Relaxed structures: Pnma TlAgTe(001) on I4/mmm Sr4As2O(101)

2 cells of TlAgTe(001) on 2 of Sr4As2O(101), with [010] along [010]; the film is strained by −0.8% and −2.5% in the plane and +2.1% along its normal. The learned potential PET-MAD placed the film on the substrate, for up to three pairs of terminations. DFT then relaxed up to 6 Å on each side of the interface, with the rest of the substrate held and the rest of the film rigid, and the same atoms of each slab alone.

The interface (24 Ag, 20 As, 10 O, 40 Sr, 24 Te and 24 Tl atoms), relaxed in r2SCAN+rVV10:
142
Lattice="4.8388 0 0 0 17.0051 0 0 0 60.48" pbc="T T F"
Sr 2.414 6.694 7.083
Sr 4.833 15.197 7.083
O 4.834 7.312 7.266
O 2.415 15.815 7.266
Sr 2.414 0.951 8.347
Sr 4.833 9.453 8.347
As 2.419 4.037 8.971
As 0 12.54 8.971
Sr 4.838 6.006 9.341
Sr 2.418 14.508 9.341
As 2.416 8.32 10.061
As 4.835 16.822 10.061
Sr 0 2.827 11.015
Sr 2.42 11.33 11.015
O 0 5.594 11.771
Sr 2.419 5.56 11.765
O 2.42 14.097 11.771
Sr 4.838 14.063 11.765
Sr 0 8.215 12.552
Sr 2.419 16.718 12.552
As 2.419 2.696 13.437
As 0 11.198 13.437
Sr 0 4.819 14.068
Sr 2.419 13.322 14.068
As 2.419 6.942 14.698
As 0 15.445 14.698
Sr 0 1.423 15.583
Sr 2.419 9.926 15.583
O 0 4.131 16.387
Sr 2.419 4.131 16.387
Sr 0 12.633 16.387
O 2.419 12.633 16.387
Sr 0 6.838 17.191
Sr 2.419 15.341 17.191
As 2.419 1.319 18.076
As 0 9.822 18.076
Sr 0 3.442 18.707
Sr 2.419 11.945 18.707
As 2.419 5.566 19.337
As 0 14.068 19.337
Sr 0 0.046 20.222
Sr 2.419 8.549 20.222
O 0 2.754 21.026
Sr 2.419 2.754 21.026
Sr 0 11.256 21.026
O 2.419 11.256 21.026
Sr 0 5.462 21.83
Sr 2.419 13.964 21.83
As 0 8.445 22.715
As 2.419 16.947 22.715
Sr 0 2.065 23.345
Sr 2.419 10.568 23.345
As 2.417 4.193 23.945
As 4.838 12.714 23.869
Sr 4.835 15.707 24.813
Sr 2.415 7.171 24.851
Sr 2.414 1.404 25.712
Sr 4.838 9.882 25.685
O 4.833 1.533 25.823
O 2.418 10.109 25.815
Sr 2.419 12.708 26.093
Sr 4.831 4.046 26.342
As 2.413 15.662 27.005
As 4.828 7.113 27.074
Sr 4.832 0.402 28.153
Sr 2.424 9.613 28.247
As 4.835 11.836 28.279
As 2.405 2.978 28.646
Sr 2.401 6.031 28.932
Sr 2.402 13.905 29.476
Ag 4.823 3.326 29.812
Ag 4.818 11.516 30.726
Te 4.812 7.547 30.763
Te 4.816 15.67 31.052
Tl 2.395 1.293 31.346
Tl 2.389 9.805 31.833
Tl 2.388 5.673 32.564
Te 4.811 3.164 32.989
Tl 2.389 14.329 33.008
Ag 4.806 0.208 33.415
Ag 4.804 8.198 33.434
Te 4.807 11.704 33.431
Ag 2.39 2.98 34.591
Ag 2.387 11.192 34.807
Te 2.385 8.218 34.907
Te 2.387 16.938 34.972
Tl 4.805 5.604 35.474
Tl 4.806 14.381 35.596
Tl 4.806 1.479 36.689
Tl 4.806 9.982 36.689
Te 2.388 4.056 37.252
Te 2.388 12.559 37.252
Ag 2.386 7.03 37.422
Ag 2.386 15.533 37.422
Ag 4.805 4.243 38.756
Ag 4.805 12.745 38.756
Te 4.805 7.216 38.922
Te 4.805 15.719 38.922
Tl 2.386 1.304 39.479
Tl 2.386 9.806 39.479
Tl 2.386 5.54 40.696
Tl 2.386 14.043 40.696
Te 4.804 2.963 41.254
Te 4.804 11.465 41.254
Ag 4.806 8.491 41.419
Ag 4.806 16.994 41.419
Ag 2.386 2.775 42.753
Ag 2.386 11.278 42.753
Te 2.387 8.305 42.92
Te 2.387 16.807 42.92
Tl 4.806 5.717 43.482
Tl 4.806 14.22 43.482
Tl 4.806 1.479 44.688
Tl 4.806 9.982 44.688
Te 2.388 4.056 45.25
Te 2.388 12.559 45.25
Ag 2.386 7.03 45.421
Ag 2.386 15.533 45.421
Ag 4.805 4.243 46.754
Ag 4.805 12.745 46.754
Te 4.805 7.216 46.92
Te 4.805 15.719 46.92
Tl 2.386 1.304 47.478
Tl 2.386 9.806 47.478
Tl 2.388 5.594 48.631
Tl 2.388 14.096 48.631
Te 4.804 2.875 49.199
Te 4.804 11.378 49.199
Ag 4.81 8.365 49.492
Ag 4.81 16.867 49.492
Ag 2.385 2.931 50.787
Ag 2.385 11.433 50.787
Te 2.389 8.447 50.962
Te 2.389 16.949 50.962
Tl 4.808 5.411 51.255
Tl 4.808 13.914 51.255
Ag 2.388 6.412 52.65
Ag 2.388 14.915 52.65
Tl 4.823 1.625 53.056
Tl 4.823 10.127 53.056
Te 2.403 3.888 53.424
Te 2.403 12.391 53.424

The strained slab of Pnma TlAgTe(001) alone (24 Ag, 24 Te and 24 Tl atoms), relaxed in r2SCAN+rVV10:
72
Lattice="4.8388 0 0 0 17.0051 0 0 0 35.84" pbc="T T F"
Te 4.802 7.347 6.59
Te 4.804 15.849 6.589
Tl 2.385 1.129 7.013
Tl 2.383 9.629 7.015
Ag 4.795 4.816 7.357
Ag 4.795 13.317 7.355
Tl 2.377 5.867 8.68
Tl 2.377 14.369 8.679
Te 4.798 2.792 9.063
Te 4.797 11.294 9.062
Ag 4.795 8.315 9.197
Ag 4.794 16.817 9.197
Ag 2.379 2.915 10.517
Ag 2.378 11.42 10.516
Te 2.375 8.348 10.792
Te 2.375 16.85 10.791
Tl 4.795 5.67 11.352
Tl 4.795 14.172 11.351
Tl 4.794 1.461 12.522
Tl 4.794 9.964 12.522
Te 2.376 4.038 13.084
Te 2.376 12.541 13.084
Ag 2.374 7.012 13.255
Ag 2.374 15.515 13.255
Ag 4.793 4.225 14.588
Ag 4.793 12.727 14.588
Te 4.793 7.198 14.755
Te 4.793 15.701 14.755
Tl 2.374 1.286 15.312
Tl 2.374 9.788 15.312
Tl 2.374 5.522 16.529
Tl 2.374 14.025 16.529
Te 4.792 2.945 17.086
Te 4.792 11.448 17.086
Ag 4.794 8.473 17.252
Ag 4.794 16.976 17.252
Ag 2.374 2.757 18.585
Ag 2.374 11.26 18.585
Te 2.375 8.287 18.753
Te 2.375 16.789 18.753
Tl 4.793 5.699 19.314
Tl 4.793 14.202 19.314
Tl 4.794 1.461 20.52
Tl 4.794 9.964 20.52
Te 2.376 4.038 21.083
Te 2.376 12.541 21.083
Ag 2.374 7.012 21.253
Ag 2.374 15.515 21.253
Ag 4.793 4.225 22.587
Ag 4.793 12.727 22.587
Te 4.793 7.198 22.753
Te 4.793 15.701 22.753
Tl 2.374 1.286 23.31
Tl 2.374 9.788 23.31
Tl 2.376 5.576 24.463
Tl 2.376 14.079 24.463
Te 4.792 2.857 25.032
Te 4.792 11.36 25.032
Ag 4.798 8.347 25.325
Ag 4.798 16.849 25.325
Ag 2.373 2.913 26.619
Ag 2.373 11.415 26.619
Te 2.377 8.429 26.794
Te 2.377 16.931 26.794
Tl 4.796 5.393 27.087
Tl 4.796 13.896 27.087
Ag 2.376 6.394 28.482
Ag 2.376 14.897 28.482
Tl 4.811 1.607 28.889
Tl 4.811 10.109 28.889
Te 2.391 3.87 29.256
Te 2.391 12.373 29.256

The interface (24 Ag, 20 As, 10 O, 40 Sr, 24 Te and 24 Tl atoms), relaxed in r2SCAN+rVV10:
142
Lattice="4.8388 0 0 0 17.0051 0 0 0 60.48" pbc="T T F"
Sr 2.414 6.694 6.963
Sr 4.833 15.197 6.963
O 4.834 7.312 7.146
O 2.415 15.815 7.146
Sr 2.414 0.951 8.227
Sr 4.833 9.453 8.227
As 2.419 4.037 8.852
As 0 12.54 8.852
Sr 4.838 6.006 9.222
Sr 2.418 14.508 9.222
As 2.416 8.32 9.941
As 4.835 16.822 9.941
Sr 0 2.827 10.895
Sr 2.42 11.33 10.895
Sr 2.419 5.56 11.646
Sr 4.838 14.063 11.646
O 0 5.594 11.651
O 2.42 14.097 11.651
Sr 0 8.215 12.432
Sr 2.419 16.718 12.432
As 2.419 2.696 13.318
As 0 11.198 13.318
Sr 0 4.819 13.948
Sr 2.419 13.322 13.948
As 2.419 6.942 14.578
As 0 15.445 14.578
Sr 0 1.423 15.464
Sr 2.419 9.926 15.464
O 0 4.131 16.267
Sr 2.419 4.131 16.267
Sr 0 12.633 16.267
O 2.419 12.633 16.267
Sr 0 6.838 17.071
Sr 2.419 15.341 17.071
As 2.419 1.319 17.956
As 0 9.822 17.956
Sr 0 3.442 18.587
Sr 2.419 11.945 18.587
As 2.419 5.566 19.217
As 0 14.068 19.217
Sr 0 0.046 20.102
Sr 2.419 8.549 20.102
O 0 2.754 20.906
Sr 2.419 2.754 20.906
Sr 0 11.256 20.906
O 2.419 11.256 20.906
Sr 0 5.462 21.71
Sr 2.419 13.964 21.71
As 0 8.445 22.595
As 2.419 16.947 22.595
Sr 0 2.065 23.225
Sr 2.419 10.568 23.225
As 2.412 4.195 23.803
As 0.008 12.697 23.802
Sr 2.479 7.181 24.697
Sr 4.78 15.685 24.695
Sr 2.353 1.415 25.569
Sr 0.068 9.919 25.572
O 4.782 1.527 25.665
O 2.477 10.03 25.665
Sr 2.499 12.625 26.149
Sr 4.757 4.118 26.161
As 0.167 7.154 26.917
As 2.254 15.657 26.912
Sr 4.581 0.518 27.977
Sr 2.682 9.025 27.977
As 2.68 3.091 28.418
As 4.553 11.614 28.426
Sr 1.114 5.615 29.39
Sr 1.344 14.105 29.385
Tl 1.515 1.508 30.636
Tl 0.914 10.031 30.622
Ag 3.667 3.712 30.772
Ag 3.636 12.257 30.812
Te 3.507 7.332 30.935
Te 3.78 15.82 30.935
Te 1.076 4.141 32.505
Ag 1.12 7.13 32.468
Te 1.354 12.646 32.519
Ag 1.329 15.634 32.47
Tl 3.712 1.489 33.226
Tl 3.553 9.988 33.221
Tl 3.569 5.835 34.257
Tl 3.708 14.34 34.266
Te 1.194 8.377 34.956
Te 1.234 16.885 34.955
Ag 1.223 2.945 35.062
Ag 1.206 11.439 35.067
Ag 3.633 0.095 36.418
Ag 3.633 8.597 36.418
Te 3.634 3.068 36.585
Te 3.634 11.57 36.585
Tl 1.214 5.656 37.147
Tl 1.214 14.158 37.147
Tl 1.214 1.391 38.353
Tl 1.214 9.893 38.353
Te 3.634 7.316 38.915
Te 3.634 15.819 38.915
Ag 3.633 4.342 39.086
Ag 3.633 12.845 39.086
Ag 1.213 7.13 40.419
Ag 1.213 15.632 40.419
Te 1.213 4.156 40.585
Te 1.213 12.659 40.585
Tl 3.633 1.566 41.143
Tl 3.633 10.069 41.143
Tl 3.632 5.832 42.36
Tl 3.632 14.335 42.36
Te 1.212 8.41 42.917
Te 1.212 16.912 42.917
Ag 1.214 2.881 43.082
Ag 1.214 11.384 43.082
Ag 3.633 0.095 44.416
Ag 3.633 8.597 44.416
Te 3.634 3.068 44.584
Te 3.634 11.57 44.584
Tl 1.214 5.656 45.145
Tl 1.214 14.158 45.145
Tl 1.214 1.391 46.351
Tl 1.214 9.893 46.351
Te 3.634 7.316 46.914
Te 3.634 15.819 46.914
Ag 3.633 4.342 47.084
Ag 3.633 12.845 47.084
Ag 1.215 7.226 48.482
Ag 1.215 15.729 48.482
Te 1.214 4.089 48.619
Te 1.214 12.592 48.619
Tl 3.636 1.656 48.909
Tl 3.636 10.158 48.909
Tl 3.632 5.873 50.272
Tl 3.632 14.376 50.272
Te 1.207 8.239 51.141
Te 1.207 16.742 51.141
Ag 1.223 2.851 51.231
Ag 1.223 11.353 51.231
Ag 3.624 1.033 51.761
Ag 3.624 9.535 51.761
Te 3.644 3.638 52.738
Te 3.644 12.141 52.738
Tl 1.228 5.655 53.527
Tl 1.228 14.157 53.527

The strained slab of Pnma TlAgTe(001) alone (24 Ag, 24 Te and 24 Tl atoms), relaxed in r2SCAN+rVV10:
72
Lattice="4.8388 0 0 0 17.0051 0 0 0 38.4" pbc="T T F"
Tl 1.214 1.421 7.484
Tl 1.205 9.927 7.486
Te 3.625 7.864 8.19
Te 3.633 16.366 8.191
Ag 3.625 5.308 9.204
Ag 3.63 13.809 9.204
Ag 1.205 7.164 9.702
Ag 1.213 15.665 9.703
Te 1.206 4.011 9.819
Te 1.211 12.512 9.819
Tl 3.628 1.617 10.675
Tl 3.629 10.119 10.675
Tl 3.628 5.914 12.032
Tl 3.63 14.417 12.031
Te 1.209 8.351 12.341
Te 1.209 16.855 12.341
Ag 1.21 3.075 12.477
Ag 1.21 11.576 12.478
Ag 3.629 0.097 13.873
Ag 3.629 8.6 13.873
Te 3.63 3.07 14.041
Te 3.63 11.573 14.041
Tl 1.209 5.658 14.602
Tl 1.209 14.161 14.602
Tl 1.209 1.393 15.808
Tl 1.209 9.896 15.808
Te 3.63 7.319 16.371
Te 3.63 15.821 16.371
Ag 3.628 4.345 16.541
Ag 3.628 12.848 16.541
Ag 1.209 7.132 17.875
Ag 1.209 15.635 17.875
Te 1.208 4.159 18.041
Te 1.208 12.661 18.041
Tl 3.629 1.569 18.598
Tl 3.629 10.071 18.598
Tl 3.628 5.835 19.815
Tl 3.628 14.337 19.815
Te 1.208 8.412 20.372
Te 1.208 16.915 20.372
Ag 1.209 2.884 20.538
Ag 1.209 11.386 20.538
Ag 3.629 0.097 21.871
Ag 3.629 8.6 21.871
Te 3.63 3.07 22.039
Te 3.63 11.573 22.039
Tl 1.209 5.658 22.6
Tl 1.209 14.161 22.6
Tl 1.209 1.393 23.807
Tl 1.209 9.896 23.807
Te 3.63 7.319 24.369
Te 3.63 15.821 24.369
Ag 3.628 4.345 24.54
Ag 3.628 12.848 24.54
Ag 1.21 7.229 25.937
Ag 1.21 15.731 25.937
Te 1.21 4.092 26.074
Te 1.21 12.594 26.074
Tl 3.632 1.658 26.365
Tl 3.632 10.161 26.365
Tl 3.628 5.876 27.727
Tl 3.628 14.378 27.727
Te 1.203 8.242 28.596
Te 1.203 16.745 28.596
Ag 1.219 2.853 28.687
Ag 1.219 11.356 28.687
Ag 3.62 1.035 29.216
Ag 3.62 9.538 29.216
Te 3.639 3.641 30.193
Te 3.639 12.143 30.193
Tl 1.224 5.657 30.982
Tl 1.224 14.16 30.982

The interface (24 Ag, 20 As, 10 O, 40 Sr, 24 Te and 24 Tl atoms), relaxed in r2SCAN+rVV10:
142
Lattice="4.8388 0 0 0 17.0051 0 0 0 60.48" pbc="T T F"
Sr 2.403 1.093 6.75
Sr 4.822 9.595 6.75
As 2.42 3.874 7.454
Sr 0.001 5.827 7.46
As 0.001 12.376 7.454
Sr 2.42 14.329 7.46
As 2.408 8.254 8.233
As 4.827 16.756 8.233
Sr 4.836 2.753 9.391
Sr 2.417 11.256 9.391
Sr 2.418 5.53 10.013
O 4.837 5.588 9.954
Sr 4.838 14.033 10.013
O 2.418 14.091 9.954
Sr 4.836 8.13 10.775
Sr 2.417 16.632 10.775
As 2.419 2.696 11.703
As 0 11.198 11.703
Sr 0 4.819 12.333
Sr 2.419 13.322 12.333
As 2.419 6.942 12.963
As 0 15.445 12.963
Sr 0 1.423 13.849
Sr 2.419 9.926 13.849
O 0 4.131 14.653
Sr 2.419 4.131 14.653
Sr 0 12.633 14.653
O 2.419 12.633 14.653
Sr 0 6.838 15.456
Sr 2.419 15.341 15.456
As 2.419 1.319 16.342
As 0 9.822 16.342
Sr 0 3.442 16.972
Sr 2.419 11.945 16.972
As 2.419 5.566 17.602
As 0 14.068 17.602
Sr 0 0.046 18.488
Sr 2.419 8.549 18.488
O 0 2.754 19.291
Sr 2.419 2.754 19.291
Sr 0 11.256 19.291
O 2.419 11.256 19.291
Sr 0 5.462 20.095
Sr 2.419 13.964 20.095
As 0 8.445 20.98
As 2.419 16.947 20.98
Sr 0 2.065 21.611
Sr 2.419 10.568 21.611
As 2.419 4.189 22.241
As 0 12.691 22.241
Sr 2.419 7.172 23.126
Sr 0 15.674 23.126
Sr 2.414 1.348 23.921
O 4.832 1.372 23.927
Sr 0.011 9.842 23.93
O 2.432 9.834 23.924
Sr 4.825 4.107 24.663
Sr 2.442 12.618 24.674
As 4.818 7.058 25.625
As 2.444 15.572 25.593
Sr 0.007 0.584 26.262
Sr 2.419 9.1 26.284
As 2.364 2.899 26.771
As 0.085 11.407 26.777
Sr 2.322 5.982 27.773
Sr 0.13 14.501 27.786
O 2.362 8.248 28.479
O 0.062 16.8 28.472
Tl 0.009 2.863 28.634
Tl 2.429 11.361 28.678
Sr 2.453 0.268 29.01
Sr 4.814 8.729 29.016
Te 2.711 14.227 30.256
Te 4.447 5.715 30.427
Ag 3.698 11.74 31.279
Ag 4.041 3.034 31.363
Ag 1.872 4.851 31.892
Te 1.163 10.303 32.046
Te 1.635 1.79 32.085
Ag 1.213 13.121 32.293
Tl 3.93 16.242 32.628
Tl 3.732 7.839 32.83
Tl 3.905 3.606 34.244
Tl 3.738 12.089 34.264
Te 1.426 6.087 34.501
Te 1.384 14.676 34.583
Ag 1.417 0.752 34.681
Ag 1.38 9.259 34.67
Ag 3.818 6.295 36.068
Ag 3.818 14.797 36.068
Te 3.819 0.766 36.236
Te 3.819 9.268 36.236
Tl 1.399 3.353 36.797
Tl 1.399 11.856 36.797
Tl 1.399 7.591 38.004
Tl 1.399 16.094 38.004
Te 3.82 5.014 38.566
Te 3.82 13.517 38.566
Ag 3.818 2.04 38.736
Ag 3.818 10.543 38.736
Ag 1.398 4.828 40.07
Ag 1.398 13.33 40.07
Te 1.398 1.854 40.236
Te 1.398 10.357 40.236
Tl 3.818 7.767 40.794
Tl 3.818 16.269 40.794
Tl 3.818 3.53 42.011
Tl 3.818 12.033 42.011
Te 1.397 6.108 42.568
Te 1.397 14.61 42.568
Ag 1.399 0.579 42.733
Ag 1.399 9.082 42.733
Ag 3.818 6.295 44.067
Ag 3.818 14.797 44.067
Te 3.819 0.766 44.234
Te 3.819 9.268 44.234
Tl 1.399 3.353 44.796
Tl 1.399 11.856 44.796
Tl 1.399 7.591 46.002
Tl 1.399 16.094 46.002
Te 3.82 5.014 46.565
Te 3.82 13.517 46.565
Ag 3.818 2.04 46.735
Ag 3.818 10.543 46.735
Ag 1.4 4.89 48.078
Ag 1.4 13.392 48.078
Te 1.398 1.855 48.286
Te 1.398 10.358 48.286
Tl 3.817 7.863 48.472
Tl 3.817 16.365 48.472
Tl 3.819 3.514 50.148
Tl 3.819 12.016 50.148
Te 1.397 5.947 50.696
Te 1.397 14.45 50.696
Ag 1.395 0.541 50.787
Ag 1.395 9.044 50.787
Ag 3.816 7.217 51.281
Ag 3.816 15.719 51.281
Te 3.814 1.182 52.522
Te 3.814 9.685 52.522
Tl 1.398 7.868 53.745
Tl 1.398 16.37 53.745

The strained slab of Pnma TlAgTe(001) alone (24 Ag, 24 Te and 24 Tl atoms), relaxed in r2SCAN+rVV10:
72
Lattice="4.8388 0 0 0 17.0051 0 0 0 38.4" pbc="T T F"
Tl 1.425 3.598 6.949
Tl 1.415 12.091 6.947
Te 3.847 5.494 8.149
Te 3.831 13.989 8.148
Ag 3.836 3.001 9.299
Ag 3.845 11.497 9.299
Ag 1.422 4.877 9.805
Ag 1.416 13.378 9.804
Te 1.419 1.725 9.9
Te 1.425 10.219 9.897
Tl 3.845 7.809 10.493
Tl 3.841 16.312 10.49
Tl 3.845 3.634 12.113
Tl 3.843 12.136 12.111
Te 1.425 6.122 12.35
Te 1.424 14.624 12.348
Ag 1.426 0.71 12.529
Ag 1.426 9.214 12.53
Ag 3.844 6.312 13.885
Ag 3.844 14.815 13.885
Te 3.845 0.783 14.053
Te 3.845 9.286 14.053
Tl 1.425 3.371 14.614
Tl 1.425 11.873 14.614
Tl 1.425 7.609 15.821
Tl 1.425 16.111 15.821
Te 3.845 5.032 16.383
Te 3.845 13.534 16.383
Ag 3.844 2.058 16.553
Ag 3.844 10.56 16.553
Ag 1.424 4.845 17.887
Ag 1.424 13.348 17.887
Te 1.424 1.871 18.053
Te 1.424 10.374 18.053
Tl 3.844 7.784 18.611
Tl 3.844 16.287 18.611
Tl 3.844 3.547 19.828
Tl 3.844 12.05 19.828
Te 1.423 6.125 20.385
Te 1.423 14.627 20.385
Ag 1.425 0.596 20.55
Ag 1.425 9.099 20.55
Ag 3.844 6.312 21.884
Ag 3.844 14.815 21.884
Te 3.845 0.783 22.052
Te 3.845 9.286 22.052
Tl 1.425 3.371 22.613
Tl 1.425 11.873 22.613
Tl 1.425 7.609 23.819
Tl 1.425 16.111 23.819
Te 3.845 5.032 24.381
Te 3.845 13.534 24.381
Ag 3.844 2.058 24.552
Ag 3.844 10.56 24.552
Ag 1.426 4.907 25.895
Ag 1.426 13.41 25.895
Te 1.424 1.873 26.103
Te 1.424 10.375 26.103
Tl 3.843 7.88 26.289
Tl 3.843 16.383 26.289
Tl 3.845 3.531 27.965
Tl 3.845 12.034 27.965
Te 1.423 5.965 28.513
Te 1.423 14.467 28.513
Ag 1.42 0.558 28.604
Ag 1.42 9.061 28.604
Ag 3.842 7.234 29.098
Ag 3.842 15.737 29.098
Te 3.84 1.2 30.339
Te 3.84 9.702 30.339
Tl 1.424 7.885 31.562
Tl 1.424 16.388 31.562
